Relaxed structures from a DFT study of a single Ag adatom on monolayer WSe2

They can include metastable forms and reference structures, such as a clean host or a free molecule. Learned potentials proposed many of the starting structures, and made any amorphous part.

A clean slab (32 Se and 16 W atoms), relaxed in r2SCAN+rVV10:
48
Lattice="13.1976 0 0 6.5988 11.4295 0 0 0 18.8" pbc="T T F"
Se 1.65 0.952 2
Se 4.949 0.952 2
Se 8.248 0.952 2
Se 11.548 0.952 2
Se 3.299 3.81 2
Se 6.599 3.81 2
Se 9.898 3.81 2
Se 13.198 3.81 2
Se 4.949 6.667 2
Se 8.248 6.667 2
Se 11.548 6.667 2
Se 14.847 6.667 2
Se 6.599 9.524 2
Se 9.898 9.524 2
Se 13.198 9.524 2
Se 16.497 9.524 2
W 0 0 3.665
W 3.299 0 3.665
W 6.599 0 3.665
W 9.898 0 3.665
W 1.65 2.857 3.665
W 4.949 2.857 3.665
W 8.248 2.857 3.665
W 11.548 2.857 3.665
W 3.299 5.715 3.665
W 6.599 5.715 3.665
W 9.898 5.715 3.665
W 13.198 5.715 3.665
W 4.949 8.572 3.665
W 8.248 8.572 3.665
W 11.548 8.572 3.665
W 14.847 8.572 3.665
Se 1.65 0.952 5.329
Se 4.949 0.952 5.329
Se 8.248 0.952 5.329
Se 11.548 0.952 5.329
Se 3.299 3.81 5.329
Se 6.599 3.81 5.329
Se 9.898 3.81 5.329
Se 13.198 3.81 5.329
Se 4.949 6.667 5.329
Se 8.248 6.667 5.329
Se 11.548 6.667 5.329
Se 14.847 6.667 5.329
Se 6.599 9.524 5.329
Se 9.898 9.524 5.329
Se 13.198 9.524 5.329
Se 16.497 9.524 5.329

A clean slab (32 Se and 16 W atoms), relaxed in rev-vdW-DF2:
48
Lattice="13.2181 0 0 6.609 11.4472 0 0 0 18.8291" pbc="T T F"
Se 1.652 0.954 1.989
Se 4.957 0.954 1.989
Se 8.261 0.954 1.989
Se 11.566 0.954 1.989
Se 3.305 3.816 1.989
Se 6.609 3.816 1.989
Se 9.914 3.816 1.989
Se 13.218 3.816 1.989
Se 4.957 6.678 1.989
Se 8.261 6.678 1.989
Se 11.566 6.678 1.989
Se 14.87 6.678 1.989
Se 6.609 9.539 1.989
Se 9.914 9.539 1.989
Se 13.218 9.539 1.989
Se 16.523 9.539 1.989
W 0 0 3.67
W 3.304 0 3.67
W 6.609 0 3.67
W 9.914 0 3.67
W 1.652 2.862 3.67
W 4.957 2.862 3.67
W 8.261 2.862 3.67
W 11.566 2.862 3.67
W 3.304 5.724 3.67
W 6.609 5.724 3.67
W 9.914 5.724 3.67
W 13.218 5.724 3.67
W 4.957 8.585 3.67
W 8.261 8.585 3.67
W 11.566 8.585 3.67
W 14.87 8.585 3.67
Se 1.652 0.954 5.351
Se 4.957 0.954 5.351
Se 8.261 0.954 5.351
Se 11.566 0.954 5.351
Se 3.305 3.816 5.351
Se 6.609 3.816 5.351
Se 9.914 3.816 5.351
Se 13.218 3.816 5.351
Se 4.957 6.678 5.351
Se 8.261 6.678 5.351
Se 11.566 6.678 5.351
Se 14.87 6.678 5.351
Se 6.609 9.539 5.351
Se 9.914 9.539 5.351
Se 13.218 9.539 5.351
Se 16.523 9.539 5.351

A clean slab (32 Se and 16 W atoms), relaxed in PBEsol:
48
Lattice="13.0828 0 0 6.5414 11.33 0 0 0 18.6364" pbc="T T F"
Se 1.635 0.944 1.96
Se 4.906 0.944 1.96
Se 8.177 0.944 1.96
Se 11.447 0.944 1.96
Se 3.271 3.777 1.96
Se 6.541 3.777 1.96
Se 9.812 3.777 1.96
Se 13.083 3.777 1.96
Se 4.906 6.609 1.96
Se 8.177 6.609 1.96
Se 11.447 6.609 1.96
Se 14.718 6.609 1.96
Se 6.541 9.442 1.96
Se 9.812 9.442 1.96
Se 13.083 9.442 1.96
Se 16.354 9.442 1.96
W 0 0 3.633
W 3.271 0 3.633
W 6.541 0 3.633
W 9.812 0 3.633
W 1.635 2.832 3.633
W 4.906 2.832 3.633
W 8.177 2.832 3.633
W 11.447 2.832 3.633
W 3.271 5.665 3.633
W 6.541 5.665 3.633
W 9.812 5.665 3.633
W 13.083 5.665 3.633
W 4.906 8.497 3.633
W 8.177 8.497 3.633
W 11.447 8.497 3.633
W 14.718 8.497 3.633
Se 1.635 0.944 5.305
Se 4.906 0.944 5.305
Se 8.177 0.944 5.305
Se 11.447 0.944 5.305
Se 3.271 3.777 5.305
Se 6.541 3.777 5.305
Se 9.812 3.777 5.305
Se 13.083 3.777 5.305
Se 4.906 6.609 5.305
Se 8.177 6.609 5.305
Se 11.447 6.609 5.305
Se 14.718 6.609 5.305
Se 6.541 9.442 5.305
Se 9.812 9.442 5.305
Se 13.083 9.442 5.305
Se 16.354 9.442 5.305
